Relaxed surfaces of MgPdAs (I4/mmm)

Miller indices refer to the conventional cell with roughly a = 4.1 Å, c = 12.2 Å. A slab's termination, or an adsorbate's site, needn't be the most stable one. Unless it was free, the lattice is the bulk crystal's, which may come from another functional.

A (001) slab (6 As, 6 Mg and 6 Pd atoms), relaxed in PBEsol:
18
Lattice="4.1386 0 0 0 4.1386 0 0 0 30.2012" pbc="T T F"
Mg 0 0 7.255
As 2.069 2.069 7.31
Pd 2.069 0 9.023
Pd 0 2.069 9.023
As 2.069 2.069 10.576
Mg 0 0 10.857
Mg 2.069 2.069 13.251
As 0 0 13.506
Pd 2.069 0 15.101
Pd 0 2.069 15.101
As 0 0 16.695
Mg 2.069 2.069 16.95
Mg 0 0 19.344
As 2.069 2.069 19.625
Pd 2.069 0 21.178
Pd 0 2.069 21.178
Mg 0 0 22.946
As 2.069 2.069 22.892

A (112) slab (10 As, 10 Mg and 10 Pd atoms), relaxed in PBEsol:
30
Lattice="5.8528 0 0 0 6.7632 0 0 0 26.1326" pbc="T T F"
As 0 0.102 7.148
Mg 2.926 0.415 7.452
Pd 1.451 4.967 7.858
Pd 4.402 4.967 7.858
Mg 0 2.582 8.218
As 2.926 2.949 8.317
As 2.926 5.669 9.897
Mg 0 5.977 9.859
Pd 1.458 3.636 10.434
Pd 4.395 3.636 10.434
Mg 2.926 1.385 10.884
As 0 1.587 11.046
As 0 4.39 12.459
Mg 2.926 4.606 12.583
Pd 1.463 2.331 13.066
Pd 4.39 2.331 13.066
Mg 0 0.057 13.55
As 2.926 0.273 13.674
As 2.926 3.075 15.087
Mg 0 3.278 15.249
Pd 1.469 1.027 15.699
Pd 4.384 1.027 15.699
As 0 5.757 16.235
Mg 2.926 5.449 16.273
As 0 1.714 17.815
Mg 2.926 2.08 17.914
Pd 1.476 6.459 18.275
Pd 4.377 6.459 18.275
Mg 0 4.247 18.681
As 2.926 4.561 18.985

A (114) slab (10 As, 10 Mg and 10 Pd atoms), relaxed in PBEsol:
30
Lattice="5.8528 0 0 2.9264 8.4518 0 0 0 23.2065" pbc="T T F"
As 2.926 3.465 7.347
Mg 5.853 7.679 7.312
As 2.926 7.8 7.296
Pd 1.454 1.445 7.461
Pd 4.399 1.445 7.461
Mg 5.853 3.672 7.636
Mg 2.926 5.431 9.13
As 5.853 5.684 9.389
As 5.853 1.423 9.595
Pd 4.364 7.808 9.566
Pd 7.342 7.808 9.566
Mg 2.926 1.748 9.674
Mg 5.853 3.468 11.305
As 2.926 3.626 11.523
Pd 4.39 5.758 11.603
Pd 7.316 5.758 11.603
As 5.853 7.889 11.684
Mg 2.926 8.047 11.901
Mg 2.926 1.315 13.532
As 5.853 1.641 13.611
Pd 1.437 3.708 13.64
Pd 4.415 3.708 13.64
As 2.926 5.832 13.817
Mg 5.853 6.084 14.076
Mg 2.926 7.844 15.571
Pd 1.454 1.618 15.746
Pd 4.399 1.618 15.746
As 5.853 3.715 15.911
Mg 2.926 3.836 15.894
As 5.853 8.05 15.859

A (116) slab (14 As, 14 Mg and 14 Pd atoms), relaxed in PBEsol:
42
Lattice="5.8528 0 0 0 10.6889 0 0 0 25.6946" pbc="T T F"
Mg 0 6.01 7.427
As 2.926 6.115 7.409
Pd 1.474 8.162 7.931
Pd 4.379 8.162 7.931
As 0 10.176 8.174
Mg 2.926 10.336 8.497
Mg 2.926 3.664 8.873
As 0 3.663 8.974
Pd 1.469 5.806 9.689
Pd 4.384 5.806 9.689
As 2.926 7.83 10.049
Mg 0 8.149 10.17
Mg 0 1.008 10.366
As 2.926 1.258 10.611
Pd 1.447 3.296 11.156
Pd 4.406 3.296 11.156
As 0 5.372 11.718
Mg 2.926 5.508 11.961
Mg 2.926 9.451 12.164
As 0 9.566 12.401
Pd 1.463 0.947 12.847
Pd 4.39 0.947 12.847
As 2.926 3.018 13.294
Mg 0 3.132 13.531
Mg 0 7.076 13.734
As 2.926 7.212 13.977
Pd 1.479 9.288 14.539
Pd 4.374 9.288 14.539
As 0 0.636 15.083
Mg 2.926 0.887 15.328
Mg 2.926 4.435 15.525
As 0 4.753 15.645
Pd 1.458 6.777 16.006
Pd 4.395 6.777 16.006
As 2.926 8.92 16.72
Mg 0 8.919 16.821
Mg 0 2.248 17.198
As 2.926 2.408 17.52
Pd 1.453 4.422 17.764
Pd 4.4 4.422 17.764
As 0 6.468 18.285
Mg 2.926 6.573 18.268
